Relaxed surfaces of SiPtPd (C2/m)

Miller indices refer to the conventional cell with roughly a = 7.1 Å, b = 4.0 Å, c = 7.1 Å, beta = 112.2°. A slab's termination, or an adsorbate's site, needn't be the most stable one. Unless it was free, the lattice is the bulk crystal's, which may come from another functional.

A (001) slab (4 Pd, 4 Pt and 4 Si atoms), relaxed in RPBE:
12
Lattice="4.0085 0 0 2.0042 3.593 0 0 0 26.0154" pbc="T T F"
Pd 4.008 0.722 7.307
Si 4.008 3.119 8.024
Pt 2.004 1.921 8.819
Pt 4.008 3.117 10.525
Si 2.004 1.898 11.291
Pd 4.008 0.689 12.199
Pd 2.004 1.871 13.816
Si 4.008 0.662 14.724
Pt 4.008 3.036 15.491
Pt 4.008 0.639 17.197
Si 4.008 3.034 17.992
Pd 2.004 1.838 18.708

A (001) slab with O added as an adsorbate (1 O, 12 Pd, 12 Pt and 12 Si atoms), relaxed in RPBE with the first 24 atoms held:
37
Lattice="6.0127 3.593 0 -6.0127 3.593 0 0 0 26.0154" pbc="T T F"
Pd 0 0.722 6.057
Pd -2.004 4.316 6.057
Pd 2.004 4.316 6.057
Si -4.008 3.119 6.774
Si 0 3.119 6.774
Si 4.008 3.119 6.774
Pt -2.004 1.921 7.569
Pt 2.004 1.921 7.569
Pt 0 5.514 7.569
Pt -4.008 3.117 9.275
Pt 0 3.117 9.275
Pt 4.008 3.117 9.275
Si -2.004 1.898 10.041
Si 2.004 1.898 10.041
Si 0 5.491 10.041
Pd 0 0.689 10.949
Pd -2.004 4.282 10.949
Pd 2.004 4.282 10.949
Pd -2.004 1.871 12.566
Pd 2.004 1.871 12.566
Pd 0 5.464 12.566
Si 0 0.662 13.474
Si -2.004 4.255 13.474
Si 2.004 4.255 13.474
Pt -4.008 3.047 14.246
Pt -0.006 3.043 14.218
Pt 4.015 3.043 14.218
Pt 0.032 0.617 15.949
Pt -2.037 4.211 15.949
Pt 2.004 4.297 15.91
Si -0.018 3.027 16.722
Si 4.026 3.027 16.722
Si -4.008 3.095 16.887
Pd -1.902 1.726 17.548
Pd 2.004 1.975 17.459
Pd -0.102 5.319 17.548
O -4.008 2.656 18.455

A (001) slab with CO added as an adsorbate (1 C, 1 O, 12 Pd, 12 Pt and 12 Si atoms), relaxed in RPBE with the first 24 atoms held:
38
Lattice="6.0127 3.593 0 -6.0127 3.593 0 0 0 26.0154" pbc="T T F"
Pd 0 0.722 6.057
Pd -2.004 4.316 6.057
Pd 2.004 4.316 6.057
Si -4.008 3.119 6.774
Si 0 3.119 6.774
Si 4.008 3.119 6.774
Pt -2.004 1.921 7.569
Pt 2.004 1.921 7.569
Pt 0 5.514 7.569
Pt -4.008 3.117 9.275
Pt 0 3.117 9.275
Pt 4.008 3.117 9.275
Si -2.004 1.898 10.041
Si 2.004 1.898 10.041
Si 0 5.491 10.041
Pd 0 0.689 10.949
Pd -2.004 4.282 10.949
Pd 2.004 4.282 10.949
Pd -2.004 1.871 12.566
Pd 2.004 1.871 12.566
Pd 0 5.464 12.566
Si 0 0.662 13.474
Si -2.004 4.255 13.474
Si 2.004 4.255 13.474
Pt -4.009 3.037 14.236
Pt -0.008 3.045 14.239
Pt 4.016 3.045 14.239
Pt 0.041 0.684 15.946
Pt 2.004 4.203 15.94
Pt -2.045 4.277 15.946
Si -4.009 3.046 16.741
Si -0.002 3.054 16.746
Si 4.011 3.054 16.747
Pd -2.007 1.855 17.409
Pd 0.003 5.447 17.409
Pd 2.005 1.852 17.707
C 1.997 1.935 19.702
O 1.991 1.988 20.853
